Relaxed structures: amorphous Al55Si36Y9 oxide

A learned potential made each cell by melting and quenching, and set its density. DFT then relaxed only the atoms.

A cell of the glass (Al17O52Si11Y3), relaxed in r2SCAN:
83
Lattice="10.24 0 0 0 10.24 0 0 0 10.24" pbc="T T T"
O 9.612 6.135 0.016
O 4.105 9.824 0.173
O 3.51 4.98 0.324
Y 9.626 3.898 0.556
O 4.765 7.209 1.059
O 6.889 1.52 1.349
O 0.809 9.902 1.291
Si 4.292 5.654 1.524
Al 9.225 6.708 1.615
Al 4.361 8.908 1.568
O 5.662 4.979 2.005
O 8.665 5.053 2.156
O 0.434 7.453 2.155
O 7.659 7.268 2.342
O 9.296 2.44 2.444
Si 1.229 8.82 2.435
O 2.878 8.644 2.545
O 5.644 9.558 2.645
Al 7.892 1.323 2.712
Al 7.098 5.564 2.741
O 3.262 5.778 2.795
O 0.86 4.421 2.976
O 8.343 9.908 3.113
O 3.859 1.679 3.225
Al 7.056 8.595 3.348
Si 10.095 3.253 3.636
Al 5.177 0.707 3.733
Si 2.067 5.243 3.764
O 0.857 9.309 3.934
O 6.719 1.625 4.028
O 0.969 2.214 4.234
O 5.789 7.576 4.222
Al 2.767 2.223 4.383
O 6.8 5.179 4.504
Al 9.47 9.613 4.49
O 2.754 4.03 4.713
O 1.778 6.445 4.747
Y 3.368 7.94 4.738
O 9.126 3.614 4.828
O 8.336 8.321 5.009
O 4.592 9.951 5.07
Si 6.04 6.398 5.291
Y 7.174 3.132 5.529
O 9.53 0.599 5.672
O 4.521 6.013 5.72
O 2.453 1.226 5.841
Al 0.68 1.541 5.932
O 4.869 3.018 5.926
Al 3.847 4.437 6.05
Al 3.677 0.135 6.479
O 6.888 6.862 6.578
Si 8.144 7.935 6.6
O 2.932 8.786 6.791
O 9.414 7.318 7.314
O 0.636 2.499 7.352
O 7.711 9.269 7.402
O 4.578 0.97 7.72
O 6.522 3.612 7.655
Al 4.865 2.803 7.774
O 3.584 4.191 7.786
O 8.8 4.804 8.247
Al 2.364 7.967 8.273
O 1.47 6.361 8.366
Al 9.928 6.177 8.511
Si 7.292 4.561 8.742
Si 1.195 2.411 8.84
O 3.808 7.029 8.787
Al 2.743 5.232 9.026
O 1.348 9.2 9.045
Si 7.614 9.547 9
O 7.231 0.894 9.078
O 2.598 1.757 9.113
O 6.386 5.746 9.279
Al 4.04 0.942 9.446
O 1.197 3.927 9.487
Al 5.408 7.184 9.537
O 6.515 8.535 9.576
O 0.149 1.441 9.731
O 5.173 2.367 9.65
O 9.046 9.4 9.797
O 7.561 3.428 9.979
Si 0.319 10.017 9.979
Si 6.702 2.014 10.113

A cell of the glass (Al17O52Si11Y3), relaxed in r2SCAN:
83
Lattice="10.24 0 0 0 10.24 0 0 0 10.24" pbc="T T T"
Al 1.631 6.478 0.074
O 9.564 9.326 0.118
O 8.271 1.804 0.289
O 4.478 4.534 0.485
Al 8.079 8.547 0.528
O 5.522 7.393 0.652
Al 4.572 2.781 0.787
Al 1.038 9.35 0.8
O 1.07 0.87 0.947
O 0.324 5.778 0.995
O 6.812 9.864 1.026
O 2.954 6.542 1.198
Si 7.302 1.2 1.374
O 3.597 9.202 1.422
O 0.495 3.265 1.542
Al 4.671 5.963 1.526
O 3.09 2.435 1.562
Al 5.288 9.016 1.61
O 6.005 2.204 1.706
Si 1.591 2.037 1.947
O 8.126 7.44 1.868
Si 0.106 4.739 2.168
O 6.317 5.277 2.31
O 1.187 8.413 2.291
Al 2.992 7.878 2.427
O 8.721 4.858 2.632
Si 7.651 6.179 2.689
O 7.936 1.219 2.891
O 4.335 6.682 3.165
O 5.427 9.166 3.36
O 1.354 1.713 3.497
Y 7.041 3.332 3.556
O 0.89 4.95 3.589
Al 0.999 8.714 4.007
O 2.822 8.773 4.118
O 3.959 0.968 4.226
O 7.269 6.619 4.226
Al 8.763 0.833 4.414
Si 4.279 9.659 4.399
Al 5.478 6.234 4.475
O 9.875 9.695 4.486
O 0.274 7.22 4.728
Al 2.529 1.77 4.79
O 8.716 2.555 4.879
O 5.442 4.432 4.896
Si 0.44 5.602 5.024
O 3.03 3.355 5.321
O 9.3 4.985 5.592
O 7.688 0.123 5.652
Y 8.758 8.203 5.88
O 4.739 9.371 5.929
Si 4.434 3.688 6.022
O 5.143 6.856 6.027
O 1.795 1.074 6.205
O 1.556 5.48 6.225
Al 9.222 3.354 6.402
O 5.311 2.458 6.562
Si 4.442 8.053 6.844
O 2.866 7.896 7.024
Si 7.821 0.557 7.248
O 3.871 4.438 7.432
Al 1.611 6.851 7.433
O 0.066 7.67 7.419
O 8.576 2.001 7.459
Al 1.867 4.179 7.642
O 0.114 3.712 7.678
O 8.82 9.586 7.677
Si 2.177 1.057 7.773
Al 5.08 1.412 7.973
O 3.625 0.491 8.107
O 6.499 0.468 8.101
O 5.14 8.106 8.317
O 0.91 0.302 8.518
O 2.104 2.572 8.458
Al 10.228 8.979 8.646
O 1.874 5.652 8.757
O 6.004 5.649 8.857
Al 4.849 4.384 8.958
O 5.031 2.625 9.302
Si 6.059 7.194 9.278
O 7.561 7.738 9.337
Y 10.068 2.138 9.361
O 1.346 8.14 9.728

A cell of the glass (Al16O49Si11Y2), relaxed in r2SCAN:
78
Lattice="10.0204 0 0 0 10.0204 0 0 0 10.0204" pbc="T T T"
Si 9.208 1.804 0.142
O 5.313 2.568 0.125
O 4.161 8.412 0.244
O 3.026 0.733 0.389
O 2.605 3.533 0.649
O 8.07 2.918 0.726
O 4.323 5.899 1.019
O 0.135 4.863 1.147
Si 6.459 2.706 1.216
Al 8.265 4.76 1.223
O 0.11 1.154 1.27
Al 1.308 9.893 1.279
Al 8.742 8.06 1.518
O 6.43 4.234 1.917
O 0.304 8.502 2.074
O 6.567 1.472 2.189
O 8.382 6.353 2.234
Al 5.05 5.279 2.444
O 7.555 8.762 2.736
Al 0.296 5.025 2.89
O 2.204 9.761 2.938
O 4.846 9.395 3.15
Al 6.506 0.113 3.177
O 3.727 1.849 3.325
O 9.02 3.91 3.257
O 5.709 6.704 3.29
Al 7.382 7.123 3.454
O 1.667 4.264 3.644
Al 1.266 8.255 3.568
Si 3.55 0.308 3.697
O 4.012 4.772 3.817
O 0.656 6.466 3.935
O 2.947 7.391 3.872
Al 3.056 3.27 3.979
Al 4.623 7.858 4.093
Al 2.425 5.776 4.388
Si 8.839 3.189 4.695
O 6.562 0.616 4.853
O 7.226 3.166 4.864
O 9.493 1.654 4.956
O 0.421 8.943 4.954
O 7.927 7.173 5.068
O 3.596 9.93 5.257
O 2.673 2.984 5.713
O 5.35 7.987 5.697
Si 9.813 0.151 5.792
Si 6.616 1.96 5.757
O 9.557 4.172 5.82
Y 9.687 6.416 6.092
O 2.101 6.039 6.168
O 5.116 2.295 6.272
Al 7.088 8.14 6.388
O 8.502 9.449 6.513
Al 4.588 9.371 6.653
Si 3.836 3.02 6.877
O 0.682 0.67 6.998
O 7.547 1.888 7.059
Y 0.818 2.723 7.114
O 4.038 4.6 7.209
O 7.953 6.986 7.529
O 6.228 9.418 7.464
Si 2.763 5.543 7.599
Al 7.655 0.362 7.858
O 3.495 9.493 7.957
O 3.145 2.366 8.166
O 1.475 4.786 8.294
O 3.307 6.627 8.633
O 5.867 6.825 9.049
Si 7.484 6.764 9.094
O 0.131 2.797 9.248
O 8.37 0.714 9.367
Si 3.072 9.365 9.487
O 7.946 5.343 9.641
Si 4.443 6.895 9.799
Al 3.583 2.337 9.931
O 1.574 8.903 9.851
Al 1.173 4.098 9.964
O 8.122 7.971 9.956

A cell of the glass (Al17O52Si11Y3), relaxed in r2SCAN:
83
Lattice="10.24 0 0 0 10.24 0 0 0 10.24" pbc="T T T"
O 2.742 2.97 0.086
O 0.697 0.581 0.31
O 7.866 4.415 0.384
Al 2.445 1.176 0.453
Al 4.83 6.64 0.467
Si 8.017 5.98 0.749
O 7.917 9.056 0.697
Si 2.442 4.446 0.773
O 6.538 6.564 0.804
O 9.764 2.844 1.108
O 3.822 5.301 1.136
O 4.194 8.128 1.093
Si 6.875 10.178 1.151
Al 9.739 1.116 1.565
O 3.206 0.345 1.75
O 7.882 1.065 1.898
O 9.117 6.177 1.898
Si 4.11 9.326 2.115
O 1.828 4.2 2.272
O 5.753 9.826 2.426
Al 10.1 7.126 2.987
O 1.694 7.202 3.012
O 5.61 2.635 3.073
O 0.071 1.203 3.238
Al 7.258 2.123 3.228
O 9.568 8.736 3.217
Y 0.111 3.543 3.51
Y 3.357 5.398 3.469
O 3.72 8.791 3.628
O 8.211 3.438 3.85
O 5.216 6.18 3.91
O 9.984 5.882 4.316
Si 2.361 8.067 4.257
Al 10.182 9.94 4.286
Al 5.82 9.975 4.345
O 7.277 0.837 4.566
Si 4.94 2.544 4.563
O 3.491 3.388 4.674
O 4.685 0.959 4.802
O 6.323 8.444 4.923
O 1.416 9.158 4.942
Si 6.022 6.882 5.078
O 7.413 5.953 5.167
O 2.769 6.83 5.268
Al 7.588 3.892 5.497
O 5.947 3.351 5.553
Si 9.02 6.151 5.592
O 0.848 3.301 5.655
O 9.368 0.03 5.829
Si 8.022 0.88 6.104
Al 2.494 2.951 6.116
O 8.43 2.461 6.319
O 9.27 7.542 6.281
O 8.992 4.746 6.433
O 5.308 6.716 6.581
O 3.155 1.555 6.878
Al 9.91 3.174 7.103
O 7.031 0.551 7.308
Al 0.195 8.355 7.287
Y 2.982 6.128 7.385
O 2.902 3.987 7.536
O 4.248 8.913 7.456
Al 3.09 10.203 7.627
O 1.475 9.519 7.735
O 0.919 6.785 7.9
Si 5.316 7.779 7.877
O 0.377 1.853 7.975
O 6.751 8.125 8.399
Al 3.613 2.516 8.498
O 5.305 2.641 8.585
O 9.46 9.199 8.576
Al 0.365 0.344 8.74
Al 6.553 1.49 8.776
O 9.735 4.14 8.831
O 4.5 6.779 8.944
Al 0.142 5.796 9.133
O 3.154 0.814 9.175
O 8.132 2.076 9.383
Al 8.149 8.352 9.359
O 8.87 6.685 9.671
Si 8.889 3.314 10.028
O 1.54 5.396 10.088
O 6.051 0.479 10.163

A cell of the glass (Al17O52Si11Y3), relaxed in r2SCAN:
83
Lattice="10.24 0 0 0 10.24 0 0 0 10.24" pbc="T T T"
O 7.267 3.853 0.048
O 4.035 4.316 0.081
O 3.924 0.013 0.308
Si 4.656 8.781 0.266
O 1.426 9.353 0.328
Si 7.604 5.316 0.714
O 8.446 9.143 0.938
O 0.986 6.867 1.293
O 9.457 1.559 1.544
O 6.237 5.612 1.514
Al 4.94 4.407 1.581
O 8.902 5.173 1.629
O 5.348 8.184 1.581
Al 8.065 0.473 1.72
O 0.804 3.61 1.673
O 6.423 0.876 1.851
Al 0.285 5.432 2.07
Y 0.171 8.901 2.101
Si 0.273 2.279 2.529
O 5.279 3.056 2.743
Al 5.014 7.007 2.846
O 3.92 0.798 2.999
Si 5.391 1.408 2.961
O 4.32 5.329 3.013
O 1.241 1.098 3.169
O 8.589 10.049 3.352
O 9.094 7.544 3.471
O 3.695 7.859 3.664
Al 7.703 8.509 3.781
O 9.897 2.834 3.94
O 0.46 5.525 3.868
O 6.381 7.31 3.966
O 1.128 8.423 4.118
Al 2.793 1.229 4.251
Al 4.704 4.125 4.343
O 6.015 1.022 4.448
O 3.477 2.831 4.712
Al 0.039 7.094 4.672
Si 2.666 8.316 4.736
Al 10.225 4.213 4.955
Y 9.864 0.772 5.095
O 6.266 4.056 5.173
O 2.895 9.848 5.321
O 7.206 9.032 5.46
Si 6.749 0.43 5.746
O 3.785 4.992 5.749
Al 6.327 7.411 5.776
O 1.699 1.681 5.904
O 8.116 1.212 6.049
O 8.874 4.441 5.984
O 2.362 7.245 5.957
Al 2.699 3.398 6.232
O 1.159 4.304 6.259
Si 7.266 4.548 6.314
O 9.793 7.107 6.348
O 4.783 7.446 6.497
O 7.108 6.128 6.618
Si 3.614 6.36 6.606
O 0.372 9.733 6.747
Al 2 0.179 6.802
O 5.916 0.292 7.103
Al 9.86 8.394 7.593
O 7.223 3.673 7.71
Y 10.222 5.329 7.819
O 3.302 3.245 7.877
O 3.263 5.856 8.116
O 2.591 0.009 8.355
O 8.307 8.96 8.365
Al 6.924 0.003 8.47
O 0.571 7.383 8.738
Si 7.867 3.003 9.04
Si 3.174 4.429 8.962
O 9.511 3.341 9.087
O 7.57 1.431 9.231
O 1.548 4.502 9.38
O 6.072 9.022 9.56
Si 2.435 0.282 9.925
O 7.899 6.487 9.854
Al 7.686 8.197 9.891
O 3.504 7.748 10.006
Al 0.743 3.099 10.105
Al 1.755 7.627 10.062
O 1.729 1.698 10.215

A cell of the glass (Al17O52Si11Y3), relaxed in r2SCAN:
83
Lattice="10.24 0 0 0 10.24 0 0 0 10.24" pbc="T T T"
Al 4.604 7.856 0.322
O 9.957 3.054 0.377
Y 7.7 6.654 0.433
O 1.24 5.414 0.504
Al 1.927 9.866 0.512
O 1.091 8.326 0.551
O 3.736 9.573 0.696
O 6.264 8.42 0.773
O 8.441 0.647 0.901
Al 7.179 1.912 1.012
Si 4.452 0.779 1.111
O 3.372 6.999 1.336
O 8.869 8.26 1.557
Al 7.488 9.432 1.602
O 6 0.673 1.698
O 1.095 0.104 2
O 7.345 5.341 2.009
O 3.475 1.402 2.192
Al 0.269 8.682 2.234
O 7.305 2.724 2.551
O 5.162 4.07 2.769
Si 3.037 7.139 2.94
Si 6.812 4.238 3.012
Al 1.999 1.227 3.132
O 1.541 7.737 3.223
O 7.363 9.444 3.403
O 4.1 8.227 3.578
O 3.293 5.733 3.678
O 2.621 3.237 3.808
Si 3.929 4.24 3.808
O 0.583 1.923 3.975
O 9.873 9.175 4.008
Y 6.644 1.181 4.252
O 8.516 7.011 4.298
O 2.4 10.131 4.296
O 0.149 4.995 4.429
Si 8.352 8.641 4.446
O 7.26 4.308 4.568
Si 3.763 9.336 4.728
Al 1.167 3.639 4.866
O 4.975 0.046 5.104
O 8.515 1.204 5.14
Si 9.672 6.216 5.15
Al 1.102 8.879 5.141
O 4.718 3.989 5.201
Si 10.074 1.352 5.343
O 0.363 7.37 5.836
O 7.729 8.936 5.903
O 2.973 8.48 5.971
O 0.636 0.138 6.149
O 0.349 2.651 6.225
O 2.219 4.394 6.221
Al 7.412 4.475 6.297
O 8.915 5.585 6.549
Al 3.927 4.028 6.683
O 7.329 2.876 7.028
O 6.259 5.397 7.248
O 3.895 2.523 7.52
Al 7.063 8.829 7.482
O 5.361 7.926 7.552
Al 3.614 8.595 7.636
Y 1.677 1.668 7.742
Al 1.902 5.262 7.702
O 3.789 5.518 7.77
O 3.482 0.035 7.963
O 6.501 0.472 7.971
Al 9.44 6.562 8.03
Si 5.265 6.282 8.109
Si 7.584 1.848 8.238
Al 4.744 1.194 8.315
O 1.02 6.638 8.332
O 8.16 7.757 8.413
O 9.091 1.317 8.466
O 1.208 3.912 8.636
O 3.283 7.736 9.164
O 9.216 5.374 9.402
O 7.066 2.5 9.633
O 1.149 0.76 9.665
O 5.529 6.42 9.689
Si 0.263 4.406 9.932
O 4.569 1.591 9.989
Al 9.762 1.372 10.127
Al 1.9 6.931 10.135
